Relaxed crystal structures

GaCrVO4 (Imma), relaxed in PBE+U:
{"group": "Imma", "cell": {"a": 6.089, "b": 5.839, "c": 8.466}, "sites": [["V", "4a", 0, 0, 0], ["Cr", "4d", 0.25, 0.25, 0.75], ["Ga", "4e", 0, 0.25, 0.3847], ["O", "8h", 0, -0.0154, 0.2514], ["O", "8i", 0.2493, 0.25, -0.0123]]}
